Relaxed structures: P-3m1 CaCd2P2(0001) on P21/c TaON(100)

5 cells of CaCd2P2(0001) on 3 of TaON(100), with [1-100] along [011]; the film is strained by +1.7% and −3.0% in the plane and +0.6% along its normal. The learned potential PET-MAD placed the film on the substrate, for up to three pairs of terminations. DFT then relaxed up to 6 Å on each side of the interface, with the rest of the substrate held and the rest of the film rigid, and the same atoms of each slab alone.

The interface (20 Ca, 40 Cd, 48 N, 48 O, 40 P and 48 Ta atoms), relaxed in r2SCAN+rVV10:
244
Lattice="5.0313 5.1739 0 -10.0627 5.1739 0 0 0 60.48" pbc="T T F"
O -3.683 2.797 6.783
O 1.349 2.797 6.783
O -8.894 5.383 6.783
O -3.862 5.383 6.783
O 1.169 5.383 6.783
O -3.683 7.971 6.783
Ta -4.674 3.987 7.928
Ta 0.358 3.987 7.928
Ta -7.905 6.575 7.925
Ta -2.874 6.575 7.925
Ta 2.158 6.575 7.925
Ta -4.674 9.161 7.928
N -1.252 2.757 8.518
N -6.296 5.346 8.516
N -1.265 5.346 8.516
N 3.767 5.346 8.516
N -6.283 7.931 8.518
N -1.252 7.931 8.518
N -3.812 2.645 9.271
N 1.22 2.645 9.271
N -8.768 5.233 9.27
N -3.737 5.233 9.27
N 1.295 5.233 9.27
N -3.812 7.819 9.271
Ta -0.277 1.399 9.885
Ta -7.27 3.986 9.883
Ta -2.238 3.986 9.883
Ta 2.793 3.986 9.883
Ta -5.309 6.573 9.885
Ta -0.277 6.573 9.885
O -1.636 2.288 11.011
O -5.911 4.876 11.01
O -0.88 4.875 11.01
O 4.152 4.875 11.01
O -6.667 7.462 11.011
O -1.636 7.462 11.011
O 0.857 1.373 11.664
O -3.372 3.96 11.662
O 1.659 3.96 11.662
O -4.174 6.547 11.664
O 0.858 6.547 11.664
O -3.372 9.134 11.662
Ta -2.74 2.242 12.767
Ta -4.807 4.829 12.767
Ta 0.225 4.829 12.767
Ta -7.772 7.416 12.767
Ta -2.74 7.416 12.767
Ta -4.807 10.003 12.767
N -1.29 0.995 13.499
N -6.257 3.582 13.499
N -1.226 3.582 13.499
N -6.321 6.169 13.499
N -1.29 6.169 13.499
N -6.257 8.756 13.499
N -3.805 3.473 14.058
N 1.226 3.473 14.058
N -8.773 6.06 14.058
N -3.742 6.06 14.058
N 1.29 6.06 14.058
N -3.805 8.647 14.058
Ta -0.225 2.226 14.789
Ta -7.322 4.813 14.789
Ta -2.291 4.813 14.789
Ta 2.74 4.813 14.789
Ta -5.256 7.4 14.789
Ta -0.225 7.4 14.789
O -0.864 0.496 15.913
O -1.652 3.083 15.913
O -5.895 5.67 15.913
O -0.864 5.67 15.913
O -6.683 8.257 15.913
O -1.652 8.257 15.913
O -4.168 2.208 16.531
O 0.864 2.208 16.531
O -8.411 4.795 16.531
O -3.379 4.795 16.531
O 1.652 4.795 16.531
O -4.168 7.382 16.531
Ta 0.225 0.478 17.655
Ta -2.74 3.065 17.655
Ta 2.291 3.065 17.655
Ta -4.807 5.652 17.655
Ta 0.225 5.652 17.655
Ta -2.74 8.239 17.655
N -1.29 1.818 18.387
N -6.257 4.405 18.387
N -1.226 4.405 18.387
N 3.805 4.405 18.387
N -6.321 6.992 18.387
N -1.29 6.992 18.387
N 1.29 1.709 18.946
N -3.805 4.296 18.946
N 1.226 4.296 18.946
N -3.742 6.883 18.946
N 1.29 6.883 18.946
N -3.805 9.47 18.946
Ta -5.256 3.049 19.677
Ta -0.225 3.049 19.677
Ta -7.322 5.636 19.677
Ta -2.291 5.636 19.677
Ta 2.74 5.636 19.677
Ta -5.256 8.223 19.677
O -0.859 1.322 20.794
O -6.691 3.906 20.791
O -1.661 3.907 20.792
O 3.374 3.911 20.793
O -5.89 6.5 20.792
O -0.855 6.497 20.795
O -4.15 3.017 21.439
O 0.879 3.022 21.428
O -8.426 5.604 21.43
O -3.391 5.608 21.437
O 1.641 5.607 21.442
O -4.151 8.193 21.427
Ta 0.259 1.313 22.544
Ta -2.779 9.067 22.548
Ta -2.78 3.899 22.56
Ta 2.26 3.898 22.556
Ta -4.77 6.493 22.55
Ta 0.268 6.488 22.563
N -6.258 5.231 23.145
N -1.29 2.649 23.175
N -1.222 5.23 23.168
N 3.801 5.236 23.183
N -6.304 7.833 23.177
N -1.278 7.82 23.174
N -3.746 2.558 23.948
N 1.291 2.556 23.895
N -8.835 5.147 23.912
N 1.24 5.143 23.945
N -3.808 5.151 23.928
N -3.738 7.73 23.918
Ta -2.157 1.33 24.523
Ta -5.386 3.928 24.502
Ta -0.328 3.915 24.508
Ta -7.215 6.49 24.48
Ta -2.183 6.495 24.499
Ta -5.362 9.108 24.535
O -0.973 2.391 25.637
O -6.518 5.002 25.617
O -1.493 4.968 25.649
O -6.118 7.581 25.635
O 3.632 5.032 25.675
O -1.159 7.624 25.676
Cd 0.02 1.291 27.678
Cd -2.738 4.409 27.793
Cd -1.79 8.491 27.813
Cd 1.094 5.427 27.919
Cd -5.884 7.433 27.884
P -4.176 9.277 28.321
P 1.768 3.024 28.428
P -2.259 2.01 28.592
P -5.107 5.077 28.555
P -1.169 6.145 28.788
Ca 3.523 4.733 30.194
Ca -7.579 5.764 30.177
Ca -3.526 6.826 30.248
Ca -4.531 2.722 30.297
Ca -0.519 3.69 30.277
P 0.161 1.281 31.944
P -5.886 7.5 31.932
P -2.855 4.398 32
P 1.176 5.422 31.976
P -1.861 8.546 31.97
Cd -2.181 2.022 32.804
Cd 1.844 3.057 32.804
Cd -5.2 5.127 32.804
Cd -1.175 6.162 32.804
Cd -4.194 9.266 32.804
Cd 0.158 1.272 34.733
Cd -2.861 4.377 34.733
Cd 1.164 5.412 34.733
Cd -5.88 7.481 34.733
Cd -1.854 8.516 34.733
P -2.185 2 35.606
P 1.84 3.035 35.606
P -5.204 5.105 35.606
P -1.179 6.139 35.606
P -4.198 9.244 35.606
Ca -4.534 2.682 37.295
Ca -0.509 3.717 37.295
Ca 3.516 4.751 37.295
Ca -7.552 5.786 37.295
Ca -3.527 6.821 37.295
P 0.162 1.296 38.988
P -2.856 4.401 38.988
P 1.169 5.436 38.988
P -5.875 7.505 38.988
P -1.85 8.54 38.988
Cd -2.181 2.022 39.858
Cd 1.844 3.057 39.858
Cd -5.2 5.127 39.858
Cd -1.175 6.162 39.858
Cd -4.194 9.266 39.858
Cd 0.158 1.272 41.786
Cd -2.861 4.377 41.786
Cd 1.164 5.412 41.786
Cd -5.88 7.481 41.786
Cd -1.854 8.516 41.786
P -2.185 2 42.659
P 1.84 3.035 42.659
P -5.204 5.105 42.659
P -1.179 6.139 42.659
P -4.198 9.244 42.659
Ca -4.534 2.682 44.348
Ca -0.509 3.717 44.348
Ca 3.516 4.751 44.348
Ca -7.552 5.786 44.348
Ca -3.527 6.821 44.348
P 0.162 1.296 46.041
P -2.856 4.401 46.041
P 1.169 5.436 46.041
P -5.875 7.505 46.041
P -1.85 8.54 46.041
Cd -2.181 2.022 46.911
Cd 1.844 3.057 46.911
Cd -5.2 5.127 46.911
Cd -1.175 6.162 46.911
Cd -4.194 9.266 46.911
Cd 0.158 1.272 48.839
Cd -2.861 4.377 48.839
Cd 1.164 5.412 48.839
Cd -5.88 7.481 48.839
Cd -1.854 8.516 48.839
P -2.184 2.003 49.689
P 1.841 3.038 49.689
P -5.203 5.108 49.689
P -1.178 6.143 49.689
P -4.197 9.247 49.689
Ca -4.531 2.694 51.358
Ca -0.506 3.729 51.358
Ca 3.519 4.764 51.358
Ca -7.55 5.799 51.358
Ca -3.525 6.833 51.358
P 0.164 1.282 53.151
P -2.855 4.386 53.151
P 1.17 5.421 53.151
P -5.873 7.491 53.151
P -1.848 8.526 53.151
Cd -2.177 2.015 53.708
Cd 1.848 3.05 53.708
Cd -5.196 5.119 53.708
Cd -1.171 6.154 53.708
Cd -4.19 9.258 53.708

The strained slab of P-3m1 CaCd2P2(0001) alone (20 Ca, 40 Cd and 40 P atoms), relaxed in r2SCAN+rVV10:
100
Lattice="5.0313 5.1739 0 -10.0627 5.1739 0 0 0 40.32" pbc="T T F"
Cd 0.152 1.281 7.24
Cd -2.866 4.385 7.24
Cd 1.159 5.42 7.24
Cd -5.885 7.489 7.24
Cd -1.86 8.524 7.24
P -2.188 2.015 7.827
P 1.837 3.05 7.826
P -5.207 5.12 7.827
P -1.182 6.155 7.826
P -4.201 9.259 7.827
Ca -4.536 2.667 9.603
Ca -0.511 3.702 9.603
Ca 3.514 4.737 9.602
Ca -7.555 5.772 9.603
Ca -3.529 6.807 9.602
P 0.162 1.288 11.286
P -2.857 4.392 11.286
P 1.168 5.427 11.286
P -5.876 7.497 11.286
P -1.851 8.532 11.286
Cd -2.179 2.018 12.144
Cd 1.846 3.053 12.144
Cd -5.198 5.123 12.144
Cd -1.173 6.157 12.144
Cd -4.191 9.262 12.144
Cd 0.16 1.268 14.072
Cd -2.858 4.373 14.072
Cd 1.167 5.407 14.072
Cd -5.877 7.477 14.072
Cd -1.852 8.512 14.072
P -2.183 1.996 14.945
P 1.842 3.031 14.945
P -5.202 5.101 14.945
P -1.177 6.136 14.945
P -4.196 9.24 14.945
Ca -4.531 2.678 16.635
Ca -0.506 3.713 16.635
Ca 3.519 4.747 16.635
Ca -7.55 5.782 16.635
Ca -3.525 6.817 16.635
P 0.165 1.292 18.327
P -2.854 4.397 18.327
P 1.171 5.432 18.327
P -5.873 7.501 18.327
P -1.848 8.536 18.327
Cd -2.179 2.018 19.197
Cd 1.846 3.053 19.197
Cd -5.198 5.123 19.197
Cd -1.173 6.157 19.197
Cd -4.191 9.262 19.197
Cd 0.16 1.268 21.125
Cd -2.858 4.373 21.125
Cd 1.167 5.407 21.125
Cd -5.877 7.477 21.125
Cd -1.852 8.512 21.125
P -2.183 1.996 21.998
P 1.842 3.031 21.998
P -5.202 5.101 21.998
P -1.177 6.136 21.998
P -4.196 9.24 21.998
Ca -4.531 2.678 23.688
Ca -0.506 3.713 23.688
Ca 3.519 4.747 23.688
Ca -7.55 5.782 23.688
Ca -3.525 6.817 23.688
P 0.165 1.292 25.38
P -2.854 4.397 25.38
P 1.171 5.432 25.38
P -5.873 7.501 25.38
P -1.848 8.536 25.38
Cd -2.179 2.018 26.25
Cd 1.846 3.053 26.25
Cd -5.198 5.123 26.25
Cd -1.173 6.157 26.25
Cd -4.191 9.262 26.25
Cd 0.16 1.268 28.179
Cd -2.858 4.373 28.179
Cd 1.167 5.407 28.179
Cd -5.877 7.477 28.179
Cd -1.852 8.512 28.179
P -2.182 1.999 29.029
P 1.843 3.034 29.029
P -5.201 5.104 29.029
P -1.175 6.138 29.029
P -4.194 9.243 29.029
Ca -4.529 2.69 30.697
Ca -0.503 3.725 30.697
Ca 3.522 4.76 30.697
Ca -7.547 5.795 30.697
Ca -3.522 6.829 30.697
P 0.167 1.278 32.491
P -2.852 4.383 32.491
P 1.173 5.417 32.491
P -5.871 7.487 32.491
P -1.846 8.522 32.491
Cd -2.175 2.011 33.047
Cd 1.85 3.046 33.047
Cd -5.194 5.115 33.047
Cd -1.169 6.15 33.047
Cd -4.187 9.255 33.047
